Relaxed structures: amorphous SiO2/HfO2 with an oxide layer of 75% Li and 25% Ti

Each slab has the added oxide between SiO2 below and HfO2 above. Learned potentials melted, quenched and relaxed it. DFT then relaxed only its middle, for up to 12 steps.

A slab (Hf24Li6O103Si24Ti2), relaxed in r2SCAN:
159
Lattice="10.5 0 0 0 10.5 0 0 0 28" pbc="T T F"
O 7.506 3.908 5.188
O 5.923 6.235 5.378
O 10.264 2.8 5.465
Si 6.281 4.722 5.949
Si 8.931 3.667 5.974
O 4.933 3.802 6.021
O 3.517 6.931 6.007
O 5.306 8.948 6.02
O 1.143 0.468 6.095
O 2.437 2.69 6.102
Si 5.055 7.336 6.243
O 4.754 1.205 6.313
O 9.44 5.187 6.284
Si 0.943 2.064 6.381
O 1.452 8.335 6.502
Si 3.985 2.627 6.65
O 1.377 5.684 6.826
Si 2.263 7.018 7.01
Si 4.836 10.209 6.978
Si 1.723 9.815 7.08
O 8.547 2.899 7.357
O 6.855 5.044 7.438
O 3.308 9.922 7.405
Si 10.419 5.594 7.505
O 5.298 7.05 7.83
O 0.447 2.175 7.95
O 3.798 2.827 8.255
O 10.167 6.987 8.282
O 5.816 10.239 8.284
Si 6.586 6.3 8.423
Si 9.658 3 8.535
O 7.691 7.498 8.488
O 1.031 9.946 8.502
O 2.628 7.058 8.59
O 10.247 4.505 8.687
Si 9.052 7.512 9.343
Si 5.982 0.285 9.824
Si 3.773 2.568 9.82
O 6.62 5.634 9.926
O 9.519 8.982 9.878
O 9.28 2.464 9.982
Si 0.554 9.538 9.96
O 7.415 0.792 10.095
Si 2.265 7.002 10.131
O 4.8 1.403 10.185
O 2.275 2.153 10.307
O 1.666 5.504 10.432
O 4.054 4.033 10.481
O 1.477 8.338 10.592
O 8.887 6.623 10.679
O 5.646 9.531 10.882
O 0.463 0.309 10.954
O 3.578 6.685 11.116
Li 8.511 10.377 11.103
Si 3.061 5.06 11.225
Si 7.678 5.642 11.186
Si 1.337 1.603 11.49
Si 9.154 2.831 11.552
O 8.391 4.245 11.598
O 0.277 2.79 11.992
O 6.97 6.204 12.5
Si 5.851 9.675 12.483
O 8.529 1.803 12.623
O 2.741 4.562 12.673
O 2.181 1.117 12.752
Li 3.849 7.433 12.844
O 7.366 10.095 12.888
O 4.762 0.184 13.078
O 5.539 8.244 13.18
Li 1.14 3.936 13.479
Ti 3.883 1.673 13.626
O 5.137 2.937 13.629
Si 8.263 0.659 13.807
Si 6.136 6.809 13.754
O 4.69 6.078 13.93
Li 0.781 0.579 14.181
O 9.576 10.367 14.226
O 2.518 2.963 14.516
Ti 3.399 4.785 14.533
O 7.664 4.286 14.891
O 1.832 5.524 14.985
O 7.431 1.272 15.092
O 7.007 6.977 15.079
Li 9.507 8.615 15.346
O 3.963 1.267 15.437
Hf 6.197 3.135 15.423
O 1.431 1.095 15.838
O 4.391 4.111 15.886
O 9.834 6.677 15.882
Si 2.579 2.269 16.043
Hf 8.106 5.692 16.262
Hf 0.856 5.607 16.819
O 1.908 3.587 16.884
O 6.21 9.618 17.032
O 9.62 4.421 17.072
O 6.513 4.511 17.11
O 9.576 9.57 17.109
Hf 4.394 0.083 17.219
O 9.543 1.629 17.157
O 5.997 1.849 17.216
O 2.78 9.371 17.182
Hf 7.79 0.64 17.365
O 2.704 6.291 17.392
Hf 0.637 0.424 17.533
Li 4.434 5.492 17.473
O 3.175 1.71 17.626
O 7.86 7.333 18.112
O 0.579 7.184 18.239
Hf 2.596 7.865 18.524
Hf 9.607 3.19 18.639
O 4.596 7.436 18.6
Hf 6.323 3.39 18.722
Hf 9.562 8.334 18.732
Hf 6.237 8.45 18.727
O 7.865 2.051 18.827
Hf 2.453 3.197 18.838
O 0.822 1.955 18.867
O 4.364 4.101 19.04
O 0.911 4.548 19.055
O 0.838 9.61 19.106
O 7.898 9.854 19.083
O 4.651 10.096 19.099
O 7.967 4.51 19.179
O 2.658 1.147 20.704
O 9.659 1.146 20.705
O 6.159 1.151 20.704
O 2.657 6.394 20.688
O 6.155 6.398 20.687
O 9.661 6.395 20.691
O 2.658 3.865 20.889
O 6.16 3.869 20.891
O 9.662 3.865 20.887
O 2.657 9.119 20.895
O 6.159 9.123 20.899
O 9.658 9.119 20.895
Hf 0.91 4.981 21.17
Hf 4.408 4.981 21.169
Hf 7.912 4.981 21.168
Hf 0.908 10.233 21.187
Hf 4.408 10.233 21.186
Hf 7.91 10.235 21.188
Hf 2.659 2.397 22.286
Hf 6.16 2.399 22.286
Hf 9.661 2.399 22.285
Hf 2.657 7.64 22.277
Hf 6.158 7.641 22.277
Hf 9.658 7.643 22.278
O 0.911 6.345 22.647
O 4.407 6.344 22.645
O 7.907 6.346 22.641
O 0.912 1.1 22.663
O 4.41 1.099 22.662
O 7.91 1.101 22.663
O 0.909 3.543 22.704
O 4.408 3.542 22.702
O 7.912 3.544 22.701
O 0.906 8.787 22.708
O 4.406 8.785 22.706
O 7.909 8.787 22.71

A slab (Hf24Li6O103Si24Ti2), relaxed in r2SCAN:
159
Lattice="10.5 0 0 0 10.5 0 0 0 28" pbc="T T F"
O 0.204 5.249 5.427
O 2.096 7.242 5.561
O 9.776 2.42 5.682
O 7.091 1.838 5.828
O 10 7.893 5.783
O 7.37 8.236 5.765
O 4.869 7.239 5.896
O 8.949 10.359 5.891
Si 0.604 6.722 6.048
Si 8.625 1.405 6.314
Si 10.411 3.842 6.264
O 4.255 3.054 6.432
Si 3.409 7.758 6.405
Si 8.78 8.806 6.364
O 3.461 9.398 6.43
Si 6.324 7.329 6.618
Si 5.748 2.313 6.715
O 1.421 3.504 6.847
O 7.015 5.874 6.807
O 5.224 0.851 7.236
O 9.135 4.276 7.177
O 2.651 1.291 7.423
Si 2.862 2.906 7.354
Si 3.783 0.12 7.461
O 6.499 3.457 7.587
Si 7.624 4.631 7.631
O 0.657 6.54 7.665
O 3.221 7.095 7.883
O 8.755 1.414 7.957
O 8.639 8.682 8.013
O 6.136 8.044 8.082
Si 1.826 6.92 8.707
O 3.176 3.6 8.812
O 3.758 9.966 8.922
Si 7.291 8.768 8.972
O 7.843 4.937 9.195
O 7.026 10.352 9.22
Si 8.296 0.927 9.422
O 1.633 8.353 9.406
O 1.884 5.729 9.746
Li 4.854 6.448 9.773
Si 2.596 9.534 9.992
O 9.448 0.143 10.214
O 8.019 2.337 10.162
Si 2.709 4.401 10.159
O 7.57 7.914 10.251
O 1.598 0.228 10.368
Si 7.65 3.876 10.501
O 4.024 5.042 10.839
O 6.135 3.699 11.042
O 1.736 3.541 11.071
O 3.462 8.919 11.202
Si 0.209 0.182 11.269
O 5.971 6.245 11.336
Si 6.956 7.496 11.666
O 8.471 4.414 11.825
O 0.092 1.688 11.969
Si 5.308 4.772 11.969
O 5.924 8.63 12.155
Si 1.345 2.667 12.39
O 0.184 9.599 12.388
O 8.265 7.317 12.546
Si 4.344 8.681 12.523
O 2.663 1.724 12.669
O 4.308 3.95 13.044
O 3.795 7.296 13.186
Si 7.946 4.518 13.391
O 6.405 5.024 13.379
O 0.451 6.829 13.407
Li 9.386 1.686 13.561
O 0.858 3.506 13.649
O 4.223 9.884 13.57
Ti 4.035 2.282 13.729
Si 9.384 7.162 13.703
Ti 2.136 7.207 14.105
O 8.265 3.146 14.197
Li 0.337 9.621 14.183
O 8.8 5.67 14.296
O 5.523 1.344 14.369
O 9.317 8.456 14.645
Li 5.275 6.095 14.731
Li 10.11 4.235 14.763
Si 5.253 10.278 14.79
Li 2.123 4.071 14.857
O 6.535 9.306 14.851
O 2.054 8.752 14.951
O 3.093 2.495 15.218
O 2.677 5.874 15.213
O 9.057 0.691 15.298
Hf 8.155 9.479 15.991
Hf 8.097 2.261 16.208
O 4.401 10.117 16.172
O 6.091 6.618 16.401
O 9.308 4.113 16.478
O 1.161 0.464 16.654
O 6.727 3.813 16.68
O 6.929 0.655 16.772
O 1.561 3.943 16.874
O 0.989 7.399 16.896
O 8.544 7.487 16.867
Hf 7.875 5.608 16.954
Hf 2.432 9.284 16.953
Hf 2.493 2.005 17.09
Hf 2.419 5.902 17.248
O 4.335 2.413 17.602
O 3.515 7.703 17.554
O 9.285 2.092 17.915
O 9.173 9.538 17.906
O 3.266 0.253 18.131
Hf 5.338 0.466 18.122
O 4.13 5.315 18.098
Hf 5.352 7.209 18.135
Hf 10.443 3.945 18.206
Hf 10.445 0.473 18.322
Hf 5.515 3.812 18.294
Hf 10.092 7.591 18.253
O 9.264 5.656 18.464
O 6.09 9.079 18.587
O 6.651 5.629 18.734
O 1.129 9.179 18.731
O 1.234 2.202 18.765
O 1.227 5.593 18.819
O 6.455 2.087 18.874
O 0.01 0.384 20.411
O 5.259 0.383 20.413
O 0.01 3.883 20.409
O 5.259 3.884 20.414
O 0.008 7.389 20.411
O 5.259 7.382 20.41
O 2.538 0.388 20.606
O 7.788 0.381 20.611
O 2.538 3.886 20.608
O 7.786 3.88 20.608
O 2.537 7.389 20.603
O 7.787 7.385 20.609
Hf 1.424 2.137 20.894
Hf 6.672 2.13 20.897
Hf 1.423 5.638 20.891
Hf 6.673 5.632 20.896
Hf 1.42 9.138 20.892
Hf 6.673 9.133 20.897
Hf 4.007 0.384 21.997
Hf 9.26 0.382 21.999
Hf 4.009 3.885 21.999
Hf 9.26 3.882 21.995
Hf 4.007 7.386 21.994
Hf 9.259 7.385 21.997
O 0.055 2.136 22.367
O 2.862 2.137 22.423
O 5.304 2.133 22.371
O 8.113 2.133 22.424
O 0.056 5.637 22.364
O 2.863 5.638 22.418
O 5.306 5.637 22.37
O 8.115 5.632 22.419
O 0.051 9.138 22.367
O 2.856 9.137 22.422
O 5.298 9.133 22.365
O 8.108 9.134 22.43

A slab (Hf24Li6O103Si24Ti2), relaxed in r2SCAN:
159
Lattice="10.5 0 0 0 10.5 0 0 0 28" pbc="T T F"
O 7.592 0.254 5.407
O 5.003 0.852 5.397
O 8.409 8.034 5.412
O 10.147 10.115 5.633
O 2.281 0.068 5.683
O 4.732 4.597 5.847
O 7.334 5.437 5.784
Si 8.635 9.6 5.934
O 6.743 2.852 5.952
Si 6.46 1.243 6.067
O 2.041 4.934 6.12
Si 3.574 0.929 6.195
O 3.147 2.494 6.15
O 9.927 5.965 6.217
Si 8.407 6.592 6.242
Si 6.264 4.363 6.402
Si 3.355 4.049 6.535
Si 0.918 10.482 6.581
Si 0.693 5.272 6.988
O 0.814 1.424 7.304
O 8.428 9.501 7.543
O 3.861 0.274 7.671
O 6.341 0.931 7.659
O 0.218 3.897 7.653
O 7.872 6.981 7.734
O 0.94 9.397 7.785
O 5.873 8.886 7.85
O 6.105 4.55 8.034
O 3.555 4.084 8.161
O 1.153 6.205 8.216
Si 7.405 8.448 8.239
Si 5.293 10.36 8.312
Si 0.314 2.493 8.394
O 9.287 2.164 8.787
Si 4.897 4.13 9.074
Li 8.407 4.094 9.124
Si 0.428 9.201 9.341
O 10.087 7.838 9.41
Si 0.158 6.31 9.534
O 1.242 2.518 9.701
O 9.565 5.229 9.741
O 7.546 8.733 9.808
O 5.2 0.155 9.897
O 5.378 2.788 9.9
O 9.985 10.42 9.887
Si 9.088 1.245 10.134
O 4.673 5.288 10.15
O 7.514 1.18 10.352
O 1.668 8.961 10.408
Si 5.939 1.421 10.611
O 1.284 6.333 10.768
O 6.228 7.081 11.193
O 9.695 2.162 11.32
Si 0.786 2.55 11.271
O 3.648 7.431 11.334
Si 2.049 7.682 11.342
Si 7.285 8.277 11.33
Si 4.841 6.302 11.404
O 1.512 1.29 11.968
O 1.142 3.933 11.959
O 8.659 7.822 12.027
O 5.758 1.381 12.241
O 6.693 9.486 12.217
Ti 0.886 5.54 12.838
O 4.874 5.525 12.795
O 1.464 7.506 12.852
O 9.647 5.682 13.083
Si 6.496 0.207 13.272
Si 1.563 0.941 13.549
Li 4.115 1.093 13.473
Si 8.837 7.056 13.463
O 2.376 10.044 13.7
O 7.842 0.64 14.03
O 7.392 6.678 14.033
O 2.587 2.11 14.087
Li 3.922 8.935 14.073
O 0.179 0.689 14.328
O 5.298 10.381 14.3
O 1.448 4.946 14.429
O 9.706 7.952 14.47
Hf 5.698 5.871 14.625
Hf 0.941 8.916 14.797
Ti 2.567 3.666 15.091
O 4.92 7.576 15.086
O 4.22 4.325 15.151
O 2.251 7.758 15.483
Li 6.208 9.076 15.525
Li 6.518 2.985 15.65
Hf 8.967 0.607 15.777
O 6.511 4.836 16.174
O 7.852 9.631 16.47
O 0.072 9.698 16.455
O 7.786 1.991 16.552
O 2.562 2.843 16.717
Hf 3.786 7.754 16.843
O 5.166 2.398 16.946
O 10.255 2.93 16.884
O 2.834 5.79 16.937
O 2.796 9.753 16.854
O 9.02 5.613 17.058
Li 9.342 7.654 17.138
O 5.274 9.249 17.233
Hf 4.266 0.609 17.381
Hf 4.38 4.388 17.395
Si 9.603 4.212 17.624
O 5.229 6.408 17.633
Hf 7.091 5.738 18.111
O 0.399 7.706 18.246
Hf 1.293 9.582 18.237
Hf 7.032 9.549 18.338
Hf 6.857 2.293 18.351
Hf 1.379 2.523 18.374
O 0.436 0.816 18.524
Hf 1.586 6.152 18.454
O 0.403 4.467 18.619
O 7.822 7.656 18.626
O 8.358 3.92 18.701
O 5.888 4.141 18.712
O 5.685 0.654 18.753
O 8.174 0.656 18.845
O 2.957 0.913 18.802
O 2.941 7.756 18.773
O 3.003 4.14 18.881
O 1.801 2.446 20.46
O 7.05 2.449 20.471
O 1.798 5.95 20.464
O 7.045 5.952 20.476
O 1.797 9.441 20.46
O 7.044 9.445 20.473
O 4.33 2.445 20.661
O 9.577 2.447 20.665
O 4.328 5.946 20.658
O 9.574 5.947 20.664
O 4.326 9.443 20.666
O 9.573 9.443 20.669
Hf 3.216 0.694 20.943
Hf 3.214 4.195 20.942
Hf 3.211 7.693 20.945
Hf 8.465 0.695 20.954
Hf 8.462 4.196 20.957
Hf 8.458 7.695 20.959
Hf 0.554 2.443 22.048
Hf 0.553 9.441 22.049
Hf 5.799 2.444 22.054
Hf 0.549 5.944 22.05
Hf 5.794 5.944 22.058
Hf 5.798 9.443 22.058
O 1.847 0.692 22.413
O 7.095 0.697 22.425
O 1.848 4.191 22.417
O 7.094 4.192 22.432
O 1.848 7.697 22.424
O 7.094 7.699 22.437
O 4.652 0.696 22.477
O 9.908 0.695 22.477
O 4.651 4.197 22.474
O 9.907 4.197 22.479
O 4.651 7.691 22.477
O 9.905 7.692 22.481

A slab (Hf24Li6O103Si24Ti2), relaxed in r2SCAN:
159
Lattice="10.5 0 0 0 10.5 0 0 0 28" pbc="T T F"
O 1.678 7.81 5.346
O 2.26 10.498 5.579
O 1.025 2.388 5.789
O 1.518 5.007 5.844
O 9.948 6.637 5.812
O 4.038 8.484 5.998
O 7.526 5.428 6.117
Si 1.042 6.544 6.128
Si 2.509 8.99 6.104
O 3.497 2.172 6.444
Si 2.102 1.363 6.454
O 5.747 3.474 6.519
O 9.637 4.157 6.537
O 5.216 6.1 6.479
O 5.687 0.768 6.604
Si 0.705 3.779 6.564
Si 9.001 5.64 6.666
Si 6.244 4.941 6.965
Si 4.938 7.596 7.007
Si 4.978 2.168 7.059
O 6.199 8.6 7.279
O 1.365 6.654 7.727
O 2.074 9.091 7.657
Si 6.011 10.142 7.746
O 1.629 1.094 8.003
O 0.963 3.523 8.166
O 8.922 6.267 8.158
O 7.383 0.137 8.413
O 4.189 7.248 8.375
O 9.574 1.588 8.462
O 6.573 4.87 8.572
O 4.911 2.234 8.702
Si 1.471 7.997 8.652
Si 0.591 2.062 8.806
O 4.709 10.22 8.771
O 10.448 8.305 9.079
Si 8.236 1.189 9.281
O 7.307 2.478 9.424
Si 9.4 7.15 9.379
Si 4.684 1.041 9.814
Si 7.037 3.988 9.847
Si 3.894 7.374 9.962
O 2.278 7.621 10.009
O 8.087 7.792 10.071
O 0.712 1.963 10.394
O 8.438 4.451 10.468
O 10.219 6.276 10.473
O 4.399 6.079 10.727
O 8.527 0.587 10.751
O 3.637 1.744 10.824
O 4.395 8.641 10.797
O 5.714 0.404 10.982
O 5.957 4.015 11.036
Si 9.381 5.296 11.44
O 1.658 10.178 11.514
Si 1.018 1.081 11.745
Si 8.085 7.939 11.686
Si 5.356 9.485 11.746
Si 4.919 5.004 11.822
Li 1.702 8.468 11.875
O 3.646 4.076 12.143
O 6.631 8.517 12.053
O 8.368 6.406 12.23
O 9.21 8.991 12.18
Si 8.848 0.106 12.271
Si 3.391 2.485 12.29
O 10.352 4.479 12.362
O 10.163 0.93 12.722
O 1.869 2.131 12.665
Li 6.249 1.72 12.866
O 5.687 5.712 13.06
O 4.788 9.749 13.216
O 7.588 0.242 13.282
O 4.325 1.984 13.49
O 2.047 5.694 13.875
Ti 7.213 6.034 14.131
O 6.493 3.057 14.223
O 8.574 4.811 14.242
Hf 0.28 4.78 14.282
O 2.199 8.309 14.319
O 7.773 7.739 14.356
Hf 6.609 9.431 14.635
Si 1.932 6.851 14.987
Hf 3.548 9.661 14.982
O 9.021 1.923 15.117
O 1.063 3.287 15.14
O 5.062 8.069 15.165
Hf 4.946 2.509 15.404
Ti 7.96 3.282 15.351
O 0.345 6.588 15.403
O 5.23 0.415 15.513
Hf 0.434 1.427 15.624
Li 9.715 8.219 15.593
O 2.427 0.739 15.666
O 6.676 5.737 15.906
O 4.17 4.386 16.046
O 10.318 10.062 16.171
O 2.797 6.587 16.384
O 7.326 9.392 16.418
Hf 4.917 6.538 16.459
O 9.145 4.25 16.599
O 6.558 2.841 16.654
O 3.333 9.216 16.923
Li 8.622 6.209 17.146
Li 0.754 6.478 17.377
O 0.608 2.035 17.499
O 3.72 2.322 17.5
O 9.796 7.683 17.592
Hf 2.95 0.452 17.741
Hf 3.196 4.159 17.819
O 5.428 7.678 17.994
Hf 10.006 9.504 18.06
Hf 10.02 3.527 18.238
Hf 6.421 9.414 18.164
Hf 6.94 3.879 18.322
O 1.308 4.837 18.437
O 4.879 4.991 18.535
O 4.826 0.021 18.649
Li 3.62 8.264 18.634
O 8.341 2.588 18.687
O 8.284 5.249 18.726
O 8.247 10.196 18.715
O 1.345 10.27 18.694
O 3.082 3.881 20.325
O 6.585 3.881 20.326
O 10.085 3.883 20.328
O 3.084 9.132 20.314
O 6.581 9.134 20.314
O 10.085 9.137 20.312
O 3.083 1.158 20.508
O 6.583 1.158 20.512
O 10.084 1.162 20.51
O 3.084 6.405 20.519
O 6.585 6.406 20.518
O 10.084 6.408 20.508
Hf 1.333 0.043 20.796
Hf 4.832 0.042 20.794
Hf 8.334 0.045 20.795
Hf 1.333 5.291 20.809
Hf 4.834 5.292 20.81
Hf 8.335 5.291 20.81
Hf 3.084 2.624 21.904
Hf 6.584 2.624 21.906
Hf 10.084 2.624 21.908
Hf 3.084 7.88 21.901
Hf 6.585 7.88 21.9
Hf 10.085 7.879 21.895
O 1.333 1.474 22.327
O 4.832 1.475 22.325
O 8.334 1.475 22.328
O 1.335 3.917 22.281
O 4.832 3.917 22.279
O 8.333 3.917 22.282
O 1.329 6.73 22.33
O 4.834 6.73 22.333
O 8.338 6.731 22.33
O 1.333 9.17 22.267
O 4.832 9.171 22.268
O 8.33 9.17 22.264

A slab (Hf24Li6O103Si24Ti2), relaxed in r2SCAN:
159
Lattice="10.5 0 0 0 10.5 0 0 0 28" pbc="T T F"
O 0.426 2.668 5.39
O 3.056 2.138 5.512
O 5.72 2.302 5.455
O 8.345 2.953 5.543
O 6.562 4.777 6.021
Si 6.883 3.196 6.15
Si 4.426 1.811 6.303
Si 1.737 2.535 6.346
Si 9.728 3.36 6.251
O 4.343 6.039 6.345
O 10.031 4.957 6.376
O 3.531 8.483 6.423
O 1.696 6.511 6.524
O 4.562 0.267 6.68
Si 3.181 6.99 6.925
O 1.871 3.975 7.115
Si 5.746 5.693 7.07
Si 0.891 5.282 7.216
O 1.403 1.349 7.422
Si 4.098 9.515 7.546
O 6.633 6.939 7.558
O 4.299 2.592 7.726
O 6.863 2.815 7.745
O 9.836 2.84 7.805
O 9.449 0.381 8.28
Si 0.095 1.511 8.378
O 5.412 4.876 8.431
O 5.341 8.984 8.435
Si 5.512 3.273 8.545
O 3.284 7.019 8.56
O 7.892 8.933 8.607
O 2.936 9.624 8.698
O 0.522 5.616 8.754
Si 6.588 8.017 8.762
Si 8.575 10.141 9.446
Li 2.412 0.875 9.625
Si 2.917 8.216 9.585
O 0.539 1.732 9.964
Li 6.413 5.643 10.034
O 5.322 2.762 10.06
O 1.475 7.781 10.129
O 7.567 0.586 10.175
Si 0.735 6.319 10.209
O 6.443 7.327 10.156
O 9.859 9.483 10.318
Li 5.848 0.449 10.626
O 3.962 8.185 10.782
O 9.82 6.793 10.859
O 3.406 0.503 10.983
O 1.622 5.348 11.19
O 9.475 3.521 11.254
O 6.846 4.364 11.299
Si 5.435 3.638 11.445
O 4.2 4.705 11.408
Si 9.586 8.364 11.433
Si 10.493 2.296 11.46
O 8.028 8.747 11.753
Si 2.869 5.154 12.232
O 1.346 2.669 12.257
Ti 8.432 4.685 12.361
Si 4.047 7.931 12.355
Si 3.67 0.226 12.488
O 9.912 1.217 12.561
O 7.817 6.372 12.62
O 5.32 0.202 12.677
Si 7.161 7.852 12.749
O 5.345 2.764 12.769
O 3.125 6.671 12.83
O 5.546 7.725 12.833
O 10.417 8.408 12.841
O 3.268 9.199 13.046
O 7.521 1.375 13.299
O 3.11 1.319 13.539
Si 5.949 1.451 13.509
O 2.751 4.177 13.526
Li 1.699 8.011 13.545
O 9.923 4.637 13.613
Si 2.162 2.642 13.665
Si 8.996 1.19 13.887
O 7.53 4.248 13.98
O 7.591 8.267 14.251
Li 7.149 6.298 14.684
Hf 9.606 8.29 14.745
O 9.238 10.41 14.835
O 5.533 1.42 15.045
Ti 8.947 4.389 15.045
O 9.093 2.341 15.133
O 1.609 2.385 15.179
O 8.937 6.399 15.296
O 1.117 7.569 15.263
O 7.595 4.862 16.68
O 3.227 5.061 16.653
O 3.434 10.37 16.731
Hf 1.934 6.614 16.804
O 9.499 8.532 16.75
O 7.132 10.278 16.776
Hf 5.333 0.874 16.895
Hf 8.736 1.103 16.859
Hf 2.008 1.365 16.883
O 0.176 0.474 17.033
O 0.096 5.473 17.008
Li 5.204 6.391 17.328
O 3.764 7.563 17.302
Hf 8.702 6.618 17.357
O 3.948 2.269 17.462
O 6.826 7.392 17.488
O 6.76 2.128 17.612
O 9.172 2.833 17.892
O 1.62 2.842 18.162
O 1.498 8.033 18.221
Hf 7.209 3.888 18.336
Hf 3.458 4.05 18.278
Hf 3.353 9.138 18.356
Hf 7.238 9.085 18.417
Hf 10.487 9.327 18.397
Hf 0.122 4.116 18.46
O 5.364 4.838 18.717
O 5.294 10.068 18.721
O 8.764 0.079 18.812
O 1.837 0.007 18.878
O 8.795 5.205 18.949
O 1.874 5.296 18.928
O 8.921 7.959 18.97
O 0.07 4.031 20.536
O 3.572 4.031 20.533
O 7.079 4.029 20.537
O 0.069 9.283 20.526
O 3.571 9.283 20.527
O 7.075 9.278 20.528
O 0.069 1.309 20.72
O 3.573 1.309 20.722
O 7.072 1.306 20.718
O 0.067 6.556 20.728
O 3.569 6.556 20.73
O 7.072 6.555 20.729
Hf 1.819 0.195 21.006
Hf 5.321 0.192 21.01
Hf 8.82 0.189 21.006
Hf 1.817 5.442 21.019
Hf 5.32 5.444 21.02
Hf 8.819 5.438 21.023
Hf 0.069 2.774 22.116
Hf 3.572 2.778 22.115
Hf 7.073 2.771 22.116
Hf 0.068 8.03 22.112
Hf 3.568 8.031 22.113
Hf 7.07 8.028 22.115
O 1.82 1.628 22.535
O 5.325 1.627 22.538
O 8.819 1.623 22.536
O 1.822 4.069 22.49
O 5.319 4.07 22.49
O 8.821 4.066 22.498
O 1.817 6.881 22.543
O 5.32 6.883 22.542
O 8.818 6.879 22.546
O 1.817 9.322 22.479
O 5.316 9.324 22.485
O 8.82 9.321 22.484

A slab (Hf24Li6O103Si24Ti2), relaxed in r2SCAN:
159
Lattice="10.5 0 0 0 10.5 0 0 0 28" pbc="T T F"
O 8.34 2.939 5.254
O 9.342 5.638 5.494
O 2.795 9.296 5.685
O 4.373 0.968 5.842
O 0.24 7.899 5.818
O 0.444 3.66 5.853
Si 9.357 4.074 5.94
O 2.63 5.498 5.959
O 7.881 7.636 6.215
O 5.598 9.187 6.265
O 5.832 3.13 6.383
Si 9.432 7.019 6.361
Si 4.148 9.952 6.39
O 2.979 3.093 6.459
Si 1.805 4.212 6.584
O 5.072 6.774 6.552
Si 1.552 8.604 6.557
Si 4.413 2.364 6.691
Si 7.42 2.819 6.663
Si 6.339 7.835 6.829
Si 3.541 6.37 7.007
O 8.438 3.956 7.338
O 2.469 7.542 7.422
O 0.802 9.751 7.421
O 7.462 1.465 7.596
O 9.897 6.681 7.902
O 1.189 4.68 8.041
O 3.784 10.035 7.982
O 4.423 2.023 8.279
O 3.766 5.393 8.282
O 6.7 7.83 8.406
O 9.77 1.144 8.647
Si 0.62 0.262 8.66
O 1.883 1.278 8.661
Si 3.447 0.871 8.844
Si 0.252 5.694 8.902
Si 8.202 1.289 9.05
Si 3.191 6.063 9.678
O 1.574 6.416 9.72
Si 5.743 7.55 9.741
O 7.88 10.324 9.744
O 4.102 7.453 9.755
O 0.672 10.005 10.12
O 8.04 2.392 10.203
O 9.774 5.386 10.161
O 6.204 6.092 10.241
O 3.777 0.391 10.317
O 8.655 7.757 10.253
O 6.232 8.68 10.807
Si 7.818 9.078 10.757
O 3.462 5.024 10.862
Si 9.076 6.468 11.16
Si 0.54 0.15 11.626
O 9.746 1.061 11.714
O 3.842 2.532 11.731
Si 3.476 0.974 11.778
Si 8.566 2.244 11.805
Si 6.311 5.728 11.824
O 5.775 4.217 11.94
Si 4.148 4.078 12.004
O 1.893 0.895 12.083
O 7.889 5.93 12.12
O 10.084 7.07 12.332
Li 1.532 7.456 12.259
O 8.363 9.171 12.303
O 9.207 3.509 12.453
O 7.287 1.602 12.598
O 0.461 9.39 12.676
O 4.424 0.146 12.772
O 5.412 6.692 12.774
Si 9.649 8.518 13.088
O 3.622 4.52 13.425
Li 10.271 4.442 13.452
Li 5.198 8.804 13.47
Ti 5.913 0.955 13.637
O 2.306 6.843 13.794
Ti 4.359 6.25 14.343
O 6.428 10.018 14.395
O 9.4 8.365 14.662
Li 3.517 3.316 14.796
O 4.998 1.937 14.906
O 0.413 5.248 15.055
Si 1.738 6.208 15.143
O 4.571 7.903 15.084
O 5.573 5.286 15.297
Li 8.071 6.973 15.271
Li 7.804 9.42 15.378
O 3.034 5.439 15.779
O 1.4 7.279 16.354
O 7.003 7.928 16.502
O 3.443 3.111 16.726
O 3.579 10.156 16.723
O 0.838 10.309 16.738
Hf 4.646 1.408 16.816
O 0.788 2.996 16.779
O 8.808 3.195 16.773
O 9.201 6.628 16.808
O 8.87 10.205 16.772
Hf 10.15 4.775 16.947
Hf 10.263 8.523 16.927
Hf 5.042 8.583 16.988
Hf 4.781 4.759 17.052
O 6.07 0.052 17.266
Hf 10.124 1.401 17.255
O 4.341 6.751 17.48
O 5.867 2.872 17.56
O 6.512 5.195 18.088
O 1.158 5.101 18.208
Hf 7.606 6.876 18.22
Hf 2.184 3.175 18.317
Hf 7.582 3.405 18.344
Hf 2.468 6.784 18.28
Hf 2.249 10.182 18.302
Hf 7.585 10.007 18.367
O 1.101 8.413 18.481
O 0.96 1.418 18.733
O 3.557 1.45 18.719
O 8.607 1.457 18.741
O 8.992 8.47 18.701
O 3.558 4.81 18.8
O 8.944 4.947 18.767
O 6.348 8.415 18.781
O 3.592 8.616 18.784
O 2.457 3.221 20.439
O 7.709 3.22 20.429
O 2.459 6.72 20.441
O 7.71 6.72 20.429
O 2.457 10.222 20.44
O 7.708 10.222 20.43
O 4.983 3.216 20.635
O 10.236 3.217 20.63
O 4.984 6.715 20.633
O 10.237 6.718 20.628
O 4.983 10.216 20.635
O 10.235 10.216 20.631
Hf 3.87 1.467 20.927
Hf 9.123 1.467 20.915
Hf 3.87 4.966 20.926
Hf 9.122 4.967 20.914
Hf 3.872 8.466 20.925
Hf 9.123 8.466 20.914
Hf 1.205 3.216 22.022
Hf 6.46 3.215 22.017
Hf 1.205 6.716 22.022
Hf 6.459 6.715 22.016
Hf 1.206 10.215 22.023
Hf 6.459 10.215 22.017
O 0.059 1.466 22.443
O 2.5 1.469 22.399
O 5.313 1.465 22.448
O 7.752 1.469 22.387
O 0.058 4.967 22.444
O 2.5 4.966 22.398
O 5.312 4.966 22.447
O 7.752 4.968 22.385
O 0.058 8.465 22.444
O 2.5 8.469 22.396
O 5.312 8.465 22.447
O 7.752 8.468 22.384
